Relaxed structures: bilayer TaSe2

The layers stand free in vacuum.

One layer alone (2 Se and 1 Ta atoms), relaxed in r2SCAN+rVV10:
3
Lattice="3.4524 0 0 -1.7262 2.9899 0 0 0 25.92" pbc="T T F"
Se 1.726 0.997 14.509
Ta 0 0 16.168
Se 1.726 0.997 17.828
